Relaxed structures from a DFT study of Hf on Mg's site in MgO (Fm-3m)

They can include metastable forms and reference structures, such as a clean host or a free molecule. Learned potentials proposed many of the starting structures, and made any amorphous part.

A periodic cell (HfMg79O80, net moment 2 μB), relaxed in DD-r2SCAN (33.3% exact exchange):
160
Lattice="4.1658 8.3316 -8.3316 8.3316 8.3316 4.1658 8.3316 -8.3316 4.1658" pbc="T T T"
Mg 4.164 6.225 -6.216
O 6.251 6.241 -6.243
Mg 8.339 6.247 -6.244
Mg 6.293 8.332 -6.204
O 8.359 8.332 -6.223
Mg 8.339 10.417 -6.244
O 8.315 2.093 -4.168
Mg 10.383 2.103 -4.165
O 2.082 4.166 -4.165
Mg 4.164 4.159 -4.158
O 6.245 4.165 -4.163
Mg 8.325 4.169 -4.166
O 10.406 4.175 -4.165
O 4.165 6.237 -4.151
Mg 6.25 6.246 -4.158
O 8.332 6.247 -4.162
Mg 10.413 6.251 -4.164
Mg 8.343 8.332 -4.153
O 10.421 8.332 -4.159
O 8.332 10.416 -4.162
Mg 10.413 10.413 -4.164
O 10.406 12.488 -4.165
O 6.269 8.332 -4.14
Mg 6.248 0 -2.082
O 8.327 0 -2.084
Mg 10.423 0 -2.095
O 2.081 2.08 -2.081
Mg 4.169 2.079 -2.08
O 6.248 2.081 -2.082
Mg 8.327 2.079 -2.085
O 10.415 2.08 -2.084
Mg 12.496 2.107 -2.051
O 14.583 2.091 -2.078
O 4.164 4.161 -2.08
Mg 6.248 4.163 -2.082
O 8.332 4.161 -2.085
Mg 10.413 4.17 -2.082
O 12.496 4.176 -2.073
Mg 14.58 4.17 -2.081
O 6.248 6.244 -2.082
Mg 8.332 6.243 -2.085
O 10.415 6.25 -2.082
O 14.575 6.249 -2.084
Mg 12.496 6.252 -2.079
Mg 6.248 8.332 -2.082
O 8.336 8.332 -2.082
Mg 10.419 8.332 -2.08
O 12.497 8.332 -2.081
Mg 14.571 8.332 -2.089
Mg 8.332 10.42 -2.085
O 10.415 10.414 -2.082
Mg 12.496 10.412 -2.079
O 14.575 10.415 -2.084
Mg 10.413 12.493 -2.082
O 12.496 12.487 -2.073
Mg 14.58 12.494 -2.081
O 12.563 0 -1.955
O 18.61 8.331 -0.068
Mg 6.253 -2.086 0.001
O 8.332 -2.081 -0.003
Mg 10.413 -2.08 0.003
Hf -0.001 0 0
Mg 4.202 0 0.013
O 6.256 0 0.003
Mg 8.334 0 -0.004
O 10.411 0 0.001
Mg 12.504 0 0.034
Mg 2.113 2.103 0.001
O 4.181 2.093 0.004
Mg 6.253 2.086 0.001
O 8.332 2.081 -0.003
Mg 10.413 2.08 0.003
O 12.496 2.094 0.015
Mg 14.582 2.086 0.008
Mg 4.171 4.169 0.001
O 6.251 4.165 -0.002
Mg 8.332 4.159 -0.007
O 10.414 4.166 0
Mg 12.495 4.173 0.008
O 14.577 4.166 0.003
Mg 16.657 4.162 0
Mg 6.246 6.246 -0.007
O 8.331 6.237 -0.014
Mg 14.574 6.246 0
O 16.646 6.238 -0.003
Mg 18.715 6.229 0
Mg 10.415 6.252 -0.002
O 12.495 6.251 0.004
Mg 8.324 8.332 -0.033
O 10.416 8.332 0
Mg 12.494 8.332 0.005
O 14.572 8.332 -0.002
Mg 16.625 8.332 -0.012
Mg 10.415 10.412 -0.002
O 12.495 10.412 0.004
Mg 14.574 10.417 0
O 2.218 0 0.069
O 8.265 8.332 1.955
O 4.165 -4.166 2.083
Mg 6.248 -4.162 2.082
O 8.332 -4.156 2.074
Mg 10.414 -4.162 2.083
O 6.253 -2.083 2.085
Mg 8.332 -2.08 2.08
O 10.413 -2.082 2.083
Mg 12.496 -2.088 2.086
Mg 6.256 0 2.09
O 8.331 0 2.082
Mg 10.409 0 2.081
O 12.492 0 2.083
O 6.253 2.083 2.085
Mg 8.332 2.08 2.08
O 10.413 2.082 2.083
Mg 12.496 2.089 2.086
O 14.58 2.088 2.083
O 4.165 4.166 2.083
Mg 6.247 4.162 2.082
O 8.332 4.156 2.074
Mg 10.414 4.162 2.083
O 12.496 4.171 2.086
Mg 14.58 4.169 2.083
O 16.663 4.17 2.081
O 6.245 6.241 2.079
Mg 8.332 6.225 2.052
O 10.413 6.252 2.085
Mg 12.5 6.253 2.086
O 14.58 6.25 2.083
Mg 16.659 6.253 2.081
O 18.746 6.252 2.082
Mg 10.405 8.332 2.096
O 12.501 8.332 2.085
O 14.559 0 4.141
O 8.331 -6.148 4.167
O 10.422 -4.156 4.166
Mg 8.331 -4.138 4.166
O 8.331 -2.079 4.166
Mg 10.415 -2.081 4.165
O 12.495 -2.085 4.163
Mg 8.331 0 4.166
O 10.407 0 4.16
Mg 12.485 0 4.154
O 8.331 2.079 4.166
Mg 10.415 2.081 4.165
O 12.495 2.085 4.163
Mg 14.578 2.086 4.159
O 16.663 2.094 4.152
Mg 8.331 4.138 4.166
O 10.422 4.157 4.166
Mg 12.503 4.162 4.167
O 14.582 4.166 4.164
Mg 16.664 4.173 4.159
O 8.331 6.148 4.166
Mg 10.445 6.229 4.166
O 12.513 6.239 4.169
Mg 12.489 -2.085 6.245
O 12.469 0 6.224
Mg 14.535 0 6.206
Mg 12.489 2.085 6.245
O 14.576 2.091 6.244
Mg 16.664 2.106 6.218

A periodic cell (HfMg79O80, charge +2), relaxed in r2SCAN:
160
Lattice="4.2038 8.4076 -8.4076 8.4076 8.4076 4.2038 8.4076 -8.4076 4.2038" pbc="T T T"
O 6.292 6.318 -6.318
Mg 4.203 6.24 -6.24
Mg 6.37 8.408 -6.24
O 8.406 2.096 -4.204
Mg 10.444 2.168 -4.204
O 2.101 4.204 -4.203
Mg 4.203 4.192 -4.191
O 6.301 4.206 -4.206
Mg 8.395 4.216 -4.203
O 10.515 4.205 -4.205
O 4.202 6.311 -4.202
Mg 6.309 6.3 -4.191
O 8.404 6.308 -4.208
Mg 10.509 6.314 -4.204
O 6.297 8.408 -4.204
Mg 8.42 8.408 -4.193
O 10.508 8.408 -4.205
O 8.404 10.507 -4.208
Mg 10.509 10.501 -4.204
O 10.515 12.61 -4.205
Mg 6.305 0 -2.102
O 8.408 0 -2.11
O 12.611 0 -2.129
O 2.089 2.09 -2.088
Mg 4.216 2.107 -2.106
O 6.305 2.102 -2.102
Mg 8.394 2.107 -2.097
O 10.522 2.09 -2.115
O 14.7 2.09 -2.114
O 4.201 4.202 -2.097
Mg 6.305 4.204 -2.102
O 8.409 4.202 -2.106
Mg 10.503 4.217 -2.098
O 12.61 4.205 -2.107
Mg 14.717 4.218 -2.096
O 6.305 6.306 -2.102
Mg 8.407 6.304 -2.108
O 10.508 6.306 -2.103
Mg 12.61 6.314 -2.101
O 14.711 6.306 -2.1
Mg 6.305 8.408 -2.102
O 8.406 8.408 -2.107
Mg 10.514 8.408 -2.109
O 12.609 8.408 -2.1
Mg 14.705 8.408 -2.106
O 16.815 8.408 -2.094
Mg 8.407 10.511 -2.108
O 10.508 10.509 -2.103
Mg 12.611 10.501 -2.101
O 14.711 10.509 -2.1
Mg 10.503 12.598 -2.098
O 12.61 12.61 -2.107
Mg 14.717 12.598 -2.096
Mg 10.444 0 -2.037
Mg 12.61 2.168 -2.037
Mg 6.312 -2.103 0.001
O 8.411 -2.1 -0.003
Mg 10.503 -2.107 0.013
Hf -0.001 0 0
O 2.074 0 0.001
Mg 4.249 0 0.002
O 6.311 0 -0.001
Mg 8.396 0 0.013
O 10.516 0 0
Mg 12.609 0 0.046
O 4.204 2.096 0.001
Mg 6.312 2.103 0.001
O 8.411 2.1 -0.003
Mg 10.503 2.106 0.013
O 12.61 2.096 0.001
Mg 14.717 2.107 0.013
Mg 2.166 2.168 0.001
Mg 4.216 4.216 0
O 6.309 4.206 0.003
Mg 8.407 4.191 -0.012
O 10.509 4.204 0
Mg 12.611 4.216 0.013
O 14.709 4.202 -0.002
Mg 16.802 4.192 0
Mg 18.852 6.24 0
Mg 6.301 6.3 -0.012
O 8.408 6.311 -0.001
Mg 10.515 6.301 -0.013
O 12.606 6.308 0.004
Mg 14.706 6.304 0
O 16.814 6.311 -0.001
Mg 8.409 8.408 -0.045
O 10.502 8.408 0.001
Mg 12.622 8.408 -0.012
O 14.707 8.408 0.001
Mg 16.769 8.408 -0.001
O 18.944 8.408 0
Mg 10.515 10.514 -0.013
O 12.606 10.507 0.004
Mg 14.706 10.511 0
Mg 8.408 6.24 2.037
Mg 10.574 8.408 2.038
O 4.203 -4.204 2.102
Mg 6.301 -4.19 2.096
O 8.408 -4.202 2.108
Mg 10.515 -4.19 2.098
Mg 4.216 -2.107 2.108
O 6.307 -2.101 2.101
Mg 8.407 -2.093 2.102
O 10.51 -2.101 2.104
Mg 12.61 -2.103 2.109
O 4.203 0 2.095
Mg 6.313 0 2.107
O 8.409 0 2.101
Mg 10.504 0 2.11
O 12.612 0 2.108
Mg 4.216 2.106 2.108
O 6.307 2.101 2.101
Mg 8.407 2.093 2.102
O 10.51 2.101 2.104
Mg 12.61 2.103 2.109
O 14.713 2.102 2.102
O 4.203 4.204 2.102
Mg 6.301 4.19 2.096
O 8.408 4.202 2.108
Mg 10.515 4.19 2.098
O 12.609 4.206 2.106
Mg 14.713 4.204 2.102
O 16.817 4.206 2.098
O 6.318 6.318 2.115
O 10.496 6.318 2.115
Mg 12.624 6.3 2.098
O 14.713 6.306 2.102
Mg 16.802 6.3 2.106
O 18.929 6.318 2.089
O 8.407 8.408 2.13
O 12.61 8.408 2.11
O 8.407 -6.333 4.204
Mg 8.407 -4.156 4.204
O 10.503 -4.202 4.205
O 8.407 -2.097 4.204
Mg 10.509 -2.093 4.205
O 12.614 -2.1 4.209
Mg 8.407 0 4.204
O 10.51 0 4.206
Mg 12.598 0 4.193
O 14.721 0 4.205
O 8.407 2.097 4.204
Mg 10.509 2.093 4.204
O 12.614 2.1 4.209
Mg 14.709 2.107 4.191
O 16.816 2.097 4.203
Mg 8.407 4.156 4.204
O 10.503 4.202 4.205
Mg 12.623 4.191 4.204
O 14.717 4.202 4.206
Mg 16.815 4.216 4.192
Mg 10.574 6.24 4.205
O 8.407 6.333 4.204
O 12.612 6.311 4.205
Mg 14.648 0 6.241
Mg 16.815 2.168 6.241
Mg 12.598 -2.107 6.3
Mg 12.598 2.107 6.3
O 14.726 2.09 6.319

A periodic cell (HfMg79O80, charge +1, net moment 1 μB), relaxed in r2SCAN:
160
Lattice="4.2038 8.4076 -8.4076 8.4076 8.4076 4.2038 8.4076 -8.4076 4.2038" pbc="T T T"
Hf 4.203 8.407 -8.407
O 8.406 4.204 -6.305
O 6.299 6.311 -6.31
Mg 8.417 6.305 -6.298
Mg 6.337 8.408 -6.271
O 8.416 8.408 -6.297
Mg 8.417 10.51 -6.298
Mg 4.202 6.268 -6.241
O 8.394 2.106 -4.205
Mg 10.444 2.14 -4.204
O 12.61 2.089 -4.203
Mg 4.202 4.196 -4.192
O 6.3 4.207 -4.204
Mg 8.396 4.212 -4.203
O 10.511 4.2 -4.204
Mg 12.61 4.23 -4.203
O 4.201 6.302 -4.19
Mg 6.309 6.305 -4.192
O 8.407 6.304 -4.204
Mg 10.509 6.309 -4.202
O 12.61 6.305 -4.203
O 6.309 8.408 -4.194
Mg 8.415 8.408 -4.196
O 10.511 8.408 -4.201
Mg 12.61 8.408 -4.203
O 8.407 10.511 -4.204
Mg 10.509 10.506 -4.202
O 12.61 10.511 -4.203
O 10.512 12.616 -4.204
Mg 12.61 12.585 -4.203
O 12.61 14.726 -4.202
Mg 6.305 0 -2.101
O 8.397 0 -2.096
Mg 10.475 0 -2.068
O 2.096 2.097 -2.095
Mg 4.213 2.102 -2.105
O 6.305 2.103 -2.101
Mg 8.396 2.102 -2.097
O 10.514 2.097 -2.107
O 14.706 2.097 -2.106
O 4.201 4.201 -2.097
Mg 6.305 4.204 -2.101
O 8.408 4.201 -2.105
Mg 10.504 4.209 -2.099
O 12.609 4.199 -2.104
Mg 14.715 4.209 -2.097
O 16.814 4.204 -2.101
O 6.305 6.305 -2.101
Mg 8.408 6.303 -2.106
O 10.51 6.303 -2.104
Mg 12.611 6.309 -2.102
O 14.709 6.303 -2.103
O 8.409 8.408 -2.105
Mg 10.515 8.408 -2.106
O 12.612 8.408 -2.104
Mg 14.707 8.408 -2.107
Mg 8.408 10.512 -2.106
O 10.51 10.512 -2.104
Mg 12.611 10.506 -2.102
O 14.709 10.512 -2.103
Mg 10.504 12.606 -2.099
O 12.609 12.616 -2.104
Mg 14.715 12.606 -2.097
O 12.609 0 -2.022
Mg 12.609 2.139 -2.037
O 10.508 -4.204 0.001
Mg 6.31 -2.105 0.002
O 8.407 -2.103 0.001
Mg 10.502 -2.102 0.012
O 2.179 0 0.001
Mg 4.239 0 0.003
O 6.309 0 0.004
Mg 8.399 0 0.009
O 10.501 0 0.011
Mg 12.608 0 0.038
Mg 2.165 2.14 0.002
O 4.215 2.106 0.003
Mg 6.31 2.105 0.002
O 8.407 2.104 0.001
Mg 10.502 2.103 0.012
O 12.608 2.106 0.014
Mg 14.716 2.102 0.012
Mg 4.213 4.212 0.001
O 6.309 4.207 0.002
Mg 8.407 4.196 -0.01
O 10.508 4.204 0.001
Mg 12.61 4.212 0.012
O 14.708 4.201 0
Mg 16.803 4.196 0.001
Mg 6.301 6.305 -0.01
O 8.408 6.302 -0.012
Mg 10.515 6.305 -0.01
O 12.609 6.304 0
Mg 14.707 6.303 -0.001
O 16.801 6.302 -0.001
Mg 18.852 6.268 0
Mg 8.409 8.408 -0.036
O 10.516 8.408 -0.009
Mg 12.617 8.408 -0.008
O 14.708 8.408 -0.002
Mg 16.777 8.408 -0.002
O 18.837 8.408 0
Mg 10.515 10.51 -0.01
O 12.609 10.511 0
Mg 14.707 10.512 -0.001
Mg 8.407 6.268 2.039
O 8.407 8.408 2.024
Mg 6.302 -4.198 2.099
O 8.407 -4.208 2.106
Mg 10.512 -4.198 2.1
O 6.308 -2.104 2.105
Mg 8.406 -2.099 2.104
O 10.506 -2.104 2.106
Mg 12.609 -2.105 2.108
Mg 6.31 0 2.109
O 8.405 0 2.105
Mg 10.502 0 2.108
O 12.607 0 2.107
Mg 14.712 0 2.103
O 6.308 2.104 2.105
Mg 8.406 2.099 2.104
O 10.506 2.104 2.106
Mg 12.609 2.105 2.108
O 14.712 2.103 2.103
Mg 6.302 4.198 2.099
O 8.407 4.208 2.106
Mg 10.512 4.198 2.1
O 12.609 4.207 2.107
Mg 14.712 4.204 2.103
O 16.815 4.207 2.099
O 6.311 6.311 2.108
O 10.503 6.311 2.109
Mg 12.621 6.305 2.099
O 14.712 6.305 2.103
Mg 16.803 6.305 2.107
O 18.921 6.311 2.097
Mg 10.542 8.408 2.07
O 12.619 8.408 2.098
O 10.505 -4.208 4.206
Mg 10.507 -2.099 4.204
O 12.61 -2.103 4.206
O 10.506 0 4.203
Mg 12.602 0 4.198
O 14.707 0 4.196
Mg 10.507 2.099 4.204
O 12.61 2.104 4.206
Mg 14.708 2.102 4.194
O 16.816 2.106 4.192
O 10.505 4.208 4.206
Mg 12.621 4.196 4.205
O 14.716 4.201 4.206
Mg 16.814 4.212 4.194
Mg 10.573 6.268 4.205
O 12.623 6.302 4.207
Mg 16.815 2.14 6.243
Mg 12.599 -2.102 6.3
O 12.601 0 6.299
Mg 14.68 0 6.273
Mg 12.599 2.103 6.3
O 14.718 2.097 6.312

A periodic cell (HfMg79O80, net moment 2 μB), relaxed in r2SCAN:
160
Lattice="4.2038 8.4076 -8.4076 8.4076 8.4076 4.2038 8.4076 -8.4076 4.2038" pbc="T T T"
O 8.406 4.204 -6.305
Mg 4.203 6.284 -6.275
O 6.311 6.293 -6.297
Mg 8.415 6.302 -6.299
O 8.439 8.408 -6.275
Mg 8.415 10.513 -6.299
Mg 6.362 8.408 -6.247
Hf 12.61 0 -4.203
O 8.392 2.11 -4.206
Mg 10.479 2.123 -4.205
O 12.61 2.2 -4.203
Mg 4.201 4.197 -4.195
O 6.302 4.201 -4.199
Mg 8.401 4.206 -4.203
O 10.501 4.213 -4.203
Mg 12.61 4.232 -4.203
O 4.203 6.295 -4.19
Mg 6.308 6.3 -4.194
O 8.409 6.303 -4.198
Mg 10.508 6.308 -4.201
O 12.61 6.31 -4.203
O 6.331 8.408 -4.172
Mg 8.422 8.408 -4.186
O 10.517 8.408 -4.194
Mg 12.61 8.408 -4.203
O 8.409 10.512 -4.198
Mg 10.508 10.508 -4.201
O 12.61 10.506 -4.203
O 10.501 12.603 -4.202
Mg 12.61 12.583 -4.203
O 12.61 14.616 -4.203
Mg 6.305 0 -2.101
O 8.409 0 -2.109
Mg 10.525 0 -2.12
O 2.101 2.099 -2.1
Mg 4.205 2.097 -2.098
O 6.304 2.098 -2.101
Mg 8.404 2.097 -2.104
O 10.508 2.099 -2.102
Mg 12.611 2.124 -2.071
O 14.719 2.115 -2.093
O 4.202 4.199 -2.099
Mg 6.304 4.199 -2.101
O 8.407 4.199 -2.103
Mg 10.508 4.208 -2.1
O 12.609 4.214 -2.092
Mg 14.713 4.208 -2.098
O 16.814 4.204 -2.101
O 6.304 6.3 -2.101
Mg 8.407 6.3 -2.102
O 10.51 6.307 -2.099
Mg 12.609 6.309 -2.096
O 14.707 6.306 -2.102
O 8.412 8.408 -2.098
Mg 10.513 8.408 -2.096
O 12.609 8.408 -2.098
Mg 14.702 8.408 -2.108
Mg 8.407 10.516 -2.102
O 10.51 10.508 -2.099
Mg 12.609 10.507 -2.096
O 14.707 10.51 -2.102
Mg 10.508 12.608 -2.1
O 12.609 12.601 -2.092
Mg 14.713 12.607 -2.098
O 12.711 0 -1.98
O 18.793 8.408 -0.101
O 10.508 -4.204 0.001
Mg 6.309 -2.103 0.001
O 8.408 -2.098 -0.003
Mg 10.508 -2.099 0.002
Mg 4.237 0 0.019
O 6.313 0 0.003
Mg 8.411 0 -0.006
O 10.512 0 -0.005
Mg 12.623 0 0.032
Mg 2.13 2.123 0.003
O 4.217 2.11 0.005
Mg 6.309 2.104 0.001
O 8.408 2.098 -0.003
Mg 10.508 2.099 0.002
O 12.611 2.113 0.014
Mg 14.716 2.108 0.01
Mg 4.208 4.206 0.001
O 6.307 4.201 -0.002
Mg 8.408 4.197 -0.006
O 10.508 4.204 0.001
Mg 12.609 4.211 0.008
O 14.71 4.207 0.004
Mg 16.809 4.201 0.001
Mg 6.301 6.3 -0.008
O 8.406 6.295 -0.012
Mg 10.508 6.309 0
O 12.609 6.31 0.005
Mg 14.707 6.304 0.001
O 16.8 6.298 -0.003
Mg 18.887 6.285 -0.001
Mg 8.394 8.408 -0.03
O 10.504 8.408 0.007
Mg 12.605 8.408 0.008
O 14.704 8.408 -0.001
Mg 16.779 8.408 -0.016
Mg 10.508 10.507 0
O 12.609 10.506 0.005
Mg 14.707 10.511 0.001
O 2.223 0 0.103
O 8.306 8.408 1.982
Mg 6.304 -4.199 2.1
O 8.407 -4.193 2.094
Mg 10.508 -4.2 2.102
O 6.31 -2.102 2.104
Mg 8.407 -2.099 2.098
O 10.507 -2.101 2.101
Mg 12.609 -2.108 2.104
Mg 6.314 0 2.11
O 8.407 0 2.1
Mg 10.504 0 2.098
O 12.604 0 2.1
Mg 14.712 0 2.103
O 6.31 2.102 2.104
Mg 8.407 2.099 2.098
O 10.507 2.101 2.101
Mg 12.609 2.108 2.104
O 14.712 2.108 2.103
Mg 6.304 4.2 2.1
O 8.407 4.194 2.094
Mg 10.508 4.2 2.102
O 12.609 4.209 2.105
Mg 14.712 4.209 2.103
O 16.815 4.209 2.101
O 6.298 6.293 2.095
Mg 8.405 6.284 2.073
O 10.508 6.308 2.104
Mg 12.613 6.311 2.106
O 14.712 6.31 2.103
Mg 16.812 6.311 2.1
O 18.916 6.309 2.102
Mg 10.492 8.408 2.122
O 12.608 8.408 2.111
O 10.515 -4.195 4.205
Mg 10.508 -2.1 4.203
O 12.607 -2.104 4.2
O 10.5 0 4.196
Mg 12.594 0 4.188
O 14.686 0 4.174
Mg 10.508 2.1 4.203
O 12.607 2.105 4.2
Mg 14.709 2.108 4.196
O 16.814 2.113 4.192
O 10.515 4.195 4.205
Mg 12.615 4.201 4.205
O 14.714 4.207 4.201
Mg 16.815 4.211 4.198
Mg 10.538 6.285 4.207
O 12.624 6.298 4.208
Mg 14.655 0 6.249
Mg 12.601 -2.105 6.301
O 12.577 0 6.277
Mg 12.602 2.106 6.301
O 14.705 2.115 6.299
Mg 16.813 2.124 6.277
